Relaxed structures: P42/mnm MgTa2O6(100) on Fm-3m GeTe(100)

2 cells of MgTa2O6(100) on 5 of GeTe(100), with [010] along [01-3]; the film is strained by +2.4% and −0.1% in the plane and −1.0% along its normal. The learned potential PET-MAD placed the film on the substrate, for up to three pairs of terminations. DFT then relaxed up to 6 Å on each side of the interface, with the rest of the substrate held and the rest of the film rigid, and the same atoms of each slab alone.

The interface (40 Ge, 16 Mg, 96 O, 32 Ta and 40 Te atoms), relaxed in r2SCAN+rVV10:
224
Lattice="4.2036 8.4071 0 -8.4071 4.2036 0 0 0 56" pbc="T T F"
Te -4.203 4.084 6.999
Te 0.001 4.084 6.999
Te -4.203 8.287 6.999
Te 0.001 8.288 6.999
Te -4.203 12.491 6.999
Ge -2.101 2.268 7.171
Ge -6.304 6.472 7.171
Ge -2.101 6.472 7.171
Ge 2.103 6.472 7.171
Ge -2.101 10.676 7.171
Ge -0.004 0.092 9.834
Ge -4.208 4.295 9.834
Ge -0.004 4.295 9.834
Ge -4.208 8.499 9.834
Ge -0.004 8.499 9.834
Te -2.101 2.001 9.953
Te -6.305 6.205 9.953
Te -2.101 6.205 9.953
Te 2.102 6.205 9.953
Te -2.101 10.408 9.953
Te 0 0 12.976
Ge -2.102 2.102 12.976
Te -4.204 4.204 12.976
Te 0 4.204 12.976
Ge -6.305 6.305 12.976
Ge -2.102 6.305 12.976
Ge 2.102 6.305 12.976
Te -4.204 8.407 12.976
Te 0 8.407 12.976
Ge -2.102 10.509 12.976
Ge 0 0 15.948
Te -2.102 2.102 15.948
Ge -4.204 4.204 15.948
Ge 0 4.204 15.948
Te -6.305 6.305 15.948
Te -2.102 6.305 15.948
Te 2.102 6.305 15.948
Ge -4.204 8.407 15.948
Ge 0 8.407 15.948
Te -2.102 10.509 15.948
Te 0 0 18.921
Ge -2.102 2.102 18.921
Te -4.204 4.204 18.921
Te 0 4.204 18.921
Ge -6.305 6.305 18.921
Ge -2.102 6.305 18.921
Ge 2.102 6.305 18.921
Te -4.204 8.407 18.921
Te 0 8.407 18.921
Ge -2.102 10.509 18.921
Ge 0 0 21.893
Te -2.102 2.102 21.893
Ge -4.204 4.204 21.893
Ge 0 4.204 21.893
Te -6.305 6.305 21.893
Te -2.102 6.305 21.893
Te 2.102 6.305 21.893
Ge -4.204 8.407 21.893
Ge 0 8.407 21.893
Te -2.102 10.509 21.893
Te -8.369 4.195 24.929
Te -4.172 4.186 24.934
Te -4.164 8.41 24.916
Te 0.005 8.387 24.921
Te 0.011 4.183 24.953
Ge -6.416 6.298 24.998
Ge 1.95 6.291 25.017
Ge -2.199 10.5 25.042
Ge -2.239 2.051 25.055
Ge -2.236 6.302 25.073
Ge -4.395 4.213 27.714
Ge -0.224 4.155 27.735
Ge -4.379 8.422 27.693
Ge -0.193 8.36 27.749
Ge 3.99 8.393 27.71
Te -6.252 6.317 27.824
Te 2.094 6.287 27.773
Te -2.096 2.035 27.885
Te -2.091 6.286 27.965
Te -2.038 10.509 27.951
O -0.206 8.07 30.527
O -2.346 3.776 30.613
O 0.653 2.139 30.704
O -5.129 4.831 30.742
O 2.845 6.417 30.669
O -3.055 8.989 30.796
Mg -0.611 3.425 31.568
Mg 1.52 7.661 31.55
Ta -1.314 8.996 31.647
Ta -3.424 4.784 31.669
Ta -6.222 6.157 31.659
Ta -4.086 10.366 31.689
O -4.263 6.552 32.332
O -2.131 10.765 32.303
O 1.518 3.724 32.475
O -1.575 5.22 32.517
O 3.613 7.924 32.511
O 0.529 9.406 32.532
O -1.754 7.836 33.044
O -1.181 2.218 33.12
O -3.88 3.632 33.069
O -6.792 5.118 33.095
O 0.925 6.419 33.093
O -4.692 9.329 33.105
Mg -5.809 3.446 33.95
Mg -3.711 7.638 33.944
Ta -0.221 0.668 33.978
Ta -2.992 2.041 33.978
Ta 1.882 4.867 33.964
Ta -0.883 6.247 33.969
O 0.109 4.764 34.837
O -2.627 6.096 34.903
O -5.61 7.579 34.896
O 2.209 8.97 34.851
O -0.534 10.302 34.908
O -3.498 11.783 34.903
O 2.631 6.098 35.349
O -0.35 7.593 35.349
O 0.53 1.899 35.356
O -2.453 3.387 35.357
O -5.138 4.782 35.404
O -3.037 8.984 35.401
Mg -0.545 3.467 36.298
Ta -3.349 4.869 36.303
Ta -6.149 6.266 36.296
Mg 1.557 7.671 36.298
Ta -1.247 9.073 36.303
Ta -4.047 10.47 36.296
O 1.358 3.554 37.248
O -4.363 6.348 37.204
O 3.46 7.758 37.248
O -2.261 10.551 37.204
O -1.611 5.042 37.252
O 0.49 9.246 37.252
O -1.21 2.142 37.721
O -3.899 3.55 37.67
O -6.868 5.044 37.672
O 0.892 6.346 37.721
O -1.797 7.753 37.67
O -4.766 9.247 37.672
Ta -0.196 0.663 38.623
Ta -2.995 2.064 38.63
Mg -5.798 3.467 38.627
Ta 1.906 4.867 38.623
Ta -0.893 6.267 38.63
Mg -3.696 7.671 38.627
O 0.122 4.787 39.531
O 2.224 8.99 39.531
O -2.627 6.09 39.582
O -5.598 7.581 39.58
O -0.525 10.294 39.582
O -3.496 11.784 39.58
O 0.526 1.884 40
O -2.445 3.38 39.999
O -5.129 4.788 40.047
O 2.628 6.088 40
O -0.343 7.584 39.999
O -3.027 8.991 40.047
Mg -0.545 3.467 40.955
Ta -3.349 4.869 40.96
Ta -6.149 6.266 40.953
Mg 1.557 7.671 40.955
Ta -1.247 9.073 40.96
Ta -4.047 10.47 40.953
O 1.358 3.554 41.905
O -1.611 5.042 41.908
O -4.363 6.348 41.861
O 3.46 7.758 41.905
O 0.49 9.246 41.908
O -2.261 10.551 41.861
O -3.899 3.55 42.327
O -6.868 5.044 42.328
O -1.797 7.753 42.327
O -4.766 9.247 42.328
O -1.21 2.142 42.377
O 0.892 6.346 42.377
Ta -0.196 0.663 43.28
Ta -2.995 2.064 43.286
Mg -5.798 3.467 43.283
Ta 1.906 4.867 43.28
Ta -0.893 6.267 43.286
Mg -3.696 7.671 43.283
O 0.118 4.786 44.181
O -2.614 6.108 44.234
O -5.598 7.602 44.232
O 2.22 8.99 44.181
O -0.513 10.312 44.234
O -3.496 11.806 44.232
O 0.528 1.902 44.664
O -2.442 3.385 44.67
O -5.143 4.776 44.718
O 2.63 6.106 44.664
O -0.34 7.588 44.67
O -3.041 8.979 44.718
Mg -0.562 3.434 45.63
Ta -3.379 4.866 45.607
Ta -6.139 6.244 45.605
Mg 1.54 7.638 45.63
Ta -1.277 9.07 45.607
Ta -4.037 10.447 45.605
O 1.366 3.624 46.52
O -1.562 5.091 46.516
O -4.33 6.409 46.492
O 3.467 7.827 46.52
O 0.54 9.295 46.516
O -2.229 10.612 46.492
O -6.835 5.213 47.042
O -4.734 9.416 47.042
O -3.774 3.692 47.051
O -1.672 7.896 47.051
O -1.092 2.362 47.26
O 1.01 6.566 47.26
Ta -0.259 0.571 47.909
Ta -3.036 1.959 47.907
Ta 1.842 4.775 47.909
Ta -0.934 6.163 47.907
Mg -5.828 3.416 48.061
Mg -3.726 7.62 48.061
O 0.158 4.879 48.867
O 2.26 9.082 48.867
O -4.462 2.249 48.987
O -7.572 3.821 48.994
O -2.361 6.453 48.987
O -5.47 8.025 48.994

The strained slab of P42/mnm MgTa2O6(100) alone (16 Mg, 96 O and 32 Ta atoms), relaxed in r2SCAN+rVV10:
144
Lattice="4.2036 8.4071 0 -8.4071 4.2036 0 0 0 32" pbc="T T F"
O 0.774 2.218 6.809
O -2.331 3.777 6.807
O 2.876 6.421 6.809
O -0.229 7.981 6.807
O -5.103 4.857 6.925
O -3.001 9.06 6.925
Mg -0.582 3.391 7.731
Mg 1.52 7.595 7.731
Ta -3.414 4.76 7.876
Ta -6.194 6.149 7.875
Ta -1.312 8.963 7.876
Ta -4.092 10.352 7.875
O -4.257 6.548 8.539
O -2.155 10.752 8.539
O 1.48 3.685 8.727
O -1.585 5.215 8.732
O 3.582 7.888 8.727
O 0.517 9.419 8.732
O -1.18 2.194 9.304
O -3.887 3.62 9.273
O -6.82 5.088 9.274
O 0.921 6.398 9.304
O -1.785 7.824 9.273
O -4.719 9.292 9.274
Ta -0.227 0.646 10.178
Ta -2.991 2.029 10.182
Mg -5.819 3.424 10.161
Ta 1.874 4.85 10.178
Ta -0.889 6.232 10.182
Mg -3.717 7.628 10.161
O 0.103 4.759 11.06
O -2.631 6.083 11.121
O -5.605 7.569 11.116
O 2.205 8.963 11.06
O -0.53 10.287 11.121
O -3.503 11.772 11.116
O 0.529 1.884 11.557
O -2.454 3.378 11.558
O -5.144 4.769 11.609
O 2.631 6.087 11.557
O -0.352 7.582 11.558
O -3.042 8.973 11.609
Mg -0.55 3.453 12.507
Ta -3.354 4.855 12.512
Ta -6.154 6.252 12.505
Mg 1.552 7.657 12.507
Ta -1.252 9.059 12.512
Ta -4.052 10.456 12.505
O -4.368 6.333 13.413
O -2.266 10.537 13.413
O 1.353 3.54 13.457
O -1.616 5.028 13.46
O 3.455 7.744 13.457
O 0.485 9.232 13.46
O -1.215 2.128 13.93
O -3.904 3.536 13.879
O -6.873 5.03 13.88
O 0.887 6.332 13.93
O -1.802 7.739 13.879
O -4.771 9.233 13.88
Ta -0.201 0.649 14.832
Ta -3 2.05 14.839
Mg -5.803 3.453 14.835
Ta 1.901 4.853 14.832
Ta -0.898 6.253 14.839
Mg -3.701 7.657 14.835
O 0.117 4.773 15.74
O 2.219 8.976 15.74
O -2.632 6.076 15.791
O -5.603 7.567 15.788
O -0.53 10.28 15.791
O -3.501 11.77 15.788
O 0.521 1.87 16.208
O -2.45 3.366 16.208
O 2.623 6.074 16.208
O -0.348 7.57 16.208
O -5.134 4.774 16.256
O -3.032 8.977 16.256
Mg -0.55 3.453 17.164
Ta -3.354 4.855 17.169
Ta -6.154 6.252 17.161
Mg 1.552 7.657 17.164
Ta -1.252 9.059 17.169
Ta -4.052 10.456 17.161
O 1.353 3.54 18.113
O -1.616 5.028 18.117
O -4.368 6.333 18.07
O 3.455 7.744 18.113
O 0.485 9.232 18.117
O -2.266 10.537 18.07
O -3.904 3.536 18.536
O -6.873 5.03 18.537
O -1.802 7.739 18.536
O -4.771 9.233 18.537
O -1.215 2.128 18.586
O 0.887 6.332 18.586
Ta -0.201 0.649 19.489
Ta -3 2.05 19.495
Mg -5.803 3.453 19.492
Ta 1.901 4.853 19.489
Ta -0.898 6.253 19.495
Mg -3.701 7.657 19.492
O 0.113 4.772 20.389
O -2.619 6.094 20.443
O -5.603 7.588 20.441
O 2.215 8.976 20.389
O -0.518 10.298 20.443
O -3.501 11.792 20.441
O 0.523 1.888 20.873
O -2.447 3.371 20.879
O -5.148 4.761 20.927
O 2.625 6.092 20.873
O -0.345 7.574 20.879
O -3.046 8.965 20.927
Mg -0.567 3.42 21.839
Ta -3.384 4.852 21.816
Ta -6.144 6.23 21.814
Mg 1.535 7.624 21.839
Ta -1.282 9.056 21.816
Ta -4.042 10.433 21.814
O 1.361 3.61 22.729
O -1.567 5.077 22.725
O -4.335 6.395 22.701
O 3.462 7.813 22.729
O 0.535 9.281 22.725
O -2.233 10.598 22.701
O -3.779 3.678 23.26
O -6.84 5.199 23.251
O -1.677 7.882 23.26
O -4.739 9.402 23.251
O -1.097 2.348 23.469
O 1.005 6.552 23.469
Ta -0.264 0.557 24.118
Ta -3.041 1.945 24.115
Ta 1.837 4.761 24.118
Ta -0.939 6.149 24.115
Mg -5.833 3.402 24.27
Mg -3.731 7.606 24.27
O 0.153 4.865 25.076
O 2.255 9.068 25.076
O -4.468 2.235 25.196
O -7.577 3.807 25.202
O -2.366 6.439 25.196
O -5.475 8.011 25.202
